Relaxed structures: Fm-3m ErAs(100) on Im-3m W(110)

4 cells of ErAs(100) on 9 of W(110), with [01-1] along [1-12]; the film is strained by +1.1% and −4.7% in the plane and +0.7% along its normal. The learned potential PET-MAD placed the film on the substrate, for up to three pairs of terminations. DFT then relaxed up to 6 Å on each side of the interface, with the rest of the substrate held and the rest of the film rigid, and the same atoms of each slab alone.

The interface (20 As, 20 Er and 54 W atoms), relaxed in r2SCAN+rVV10:
94
Lattice="0 7.7376 0 -8.2069 0 0 0 0 40.32" pbc="T T F"
W -7.294 1.292 7.447
W -4.559 1.292 7.447
W -1.823 1.292 7.447
W -8.206 3.872 7.447
W -5.47 3.872 7.447
W -2.735 3.872 7.447
W -6.382 6.451 7.447
W -3.647 6.451 7.447
W -0.911 6.451 7.447
W -8.206 0.001 9.598
W -5.47 0.001 9.598
W -2.734 0.001 9.598
W -6.382 2.58 9.598
W -3.646 2.58 9.598
W -0.911 2.58 9.598
W -7.294 5.16 9.598
W -4.558 5.16 9.598
W -1.823 5.16 9.598
W -7.295 1.29 11.826
W -4.559 1.29 11.826
W -1.824 1.29 11.826
W -5.471 3.869 11.826
W -2.736 3.869 11.826
W 0 3.869 11.826
W -6.383 6.448 11.826
W -3.647 6.448 11.826
W -0.912 6.448 11.826
W -8.206 0.003 14.065
W -2.736 0 14.057
W -6.383 2.574 14.057
W -3.651 2.574 14.052
W -0.909 2.575 14.055
W -7.295 5.164 14.057
W -4.562 5.163 14.055
W -1.821 5.165 14.052
W -5.473 7.735 14.064
W -2.736 3.869 16.247
W -7.296 1.283 16.309
W -4.559 1.27 16.303
W -1.826 1.288 16.307
W -8.205 3.882 16.281
W -5.473 3.857 16.281
W -6.382 6.456 16.309
W -3.646 6.451 16.306
W -0.912 6.469 16.303
W -3.635 2.576 18.438
W -0.915 2.607 18.409
W -4.557 5.133 18.408
W -1.836 5.164 18.438
W -8.198 0.017 18.549
W -6.397 2.596 18.514
W -7.282 5.143 18.514
W -5.48 7.722 18.549
W -2.736 0.001 18.697
As -2.734 3.869 20.571
As -6.838 0.001 20.937
As -6.838 3.87 20.887
Er -4.763 1.912 21.223
Er -0.678 1.87 21.245
Er -0.707 5.827 21.223
Er -4.79 5.87 21.245
As -2.735 0.002 21.271
Er -6.838 0.002 24.026
Er -2.735 0.002 24.047
As -0.678 1.945 24.027
As -4.789 1.954 24.013
Er -6.838 3.871 24.007
As -4.791 5.796 24.027
As -0.681 5.787 24.013
Er -2.735 3.871 24.094
As -6.838 0.002 26.89
As -2.734 0.002 26.89
Er -4.786 1.936 26.89
Er -0.682 1.936 26.89
As -6.838 3.871 26.89
As -2.734 3.871 26.89
Er -4.786 5.805 26.89
Er -0.682 5.805 26.89
Er -6.84 0.003 29.826
Er -2.737 0.003 29.826
As -4.789 1.938 29.793
As -0.686 1.938 29.793
Er -6.84 3.872 29.826
Er -2.737 3.872 29.826
As -4.789 5.806 29.793
As -0.686 5.806 29.793
Er -4.789 1.941 32.637
Er -0.686 1.941 32.637
Er -4.789 5.81 32.637
Er -0.686 5.81 32.637
As -6.84 0.006 32.796
As -2.737 0.006 32.796
As -6.84 3.875 32.796
As -2.737 3.875 32.796

The strained slab of Fm-3m ErAs(100) alone (20 As and 20 Er atoms), relaxed in r2SCAN+rVV10:
40
Lattice="0 7.7376 0 -8.2069 0 0 0 0 25.6" pbc="T T F"
As -6.835 0.002 6.974
As -2.732 0.002 6.974
As -6.835 3.871 6.974
As -2.732 3.871 6.974
Er -4.783 1.937 7.143
Er -0.68 1.937 7.143
Er -4.783 5.806 7.143
Er -0.68 5.806 7.143
Er -6.835 0.002 9.906
Er -2.731 0.002 9.906
As -4.783 1.937 9.94
As -0.68 1.937 9.94
Er -6.835 3.871 9.906
Er -2.731 3.871 9.906
As -4.783 5.805 9.94
As -0.68 5.805 9.94
As -6.835 0.002 12.8
As -2.731 0.002 12.8
Er -4.783 1.936 12.8
Er -0.679 1.936 12.8
As -6.835 3.871 12.8
As -2.731 3.871 12.8
Er -4.783 5.805 12.8
Er -0.679 5.805 12.8
Er -6.837 0.004 15.737
Er -2.734 0.004 15.737
As -4.787 1.938 15.703
As -0.683 1.938 15.703
Er -6.837 3.872 15.737
Er -2.734 3.872 15.737
As -4.787 5.807 15.703
As -0.683 5.807 15.703
Er -4.786 1.942 18.548
Er -0.683 1.942 18.548
Er -4.786 5.81 18.548
Er -0.683 5.81 18.548
As -6.838 0.006 18.706
As -2.734 0.006 18.706
As -6.838 3.875 18.706
As -2.734 3.875 18.706
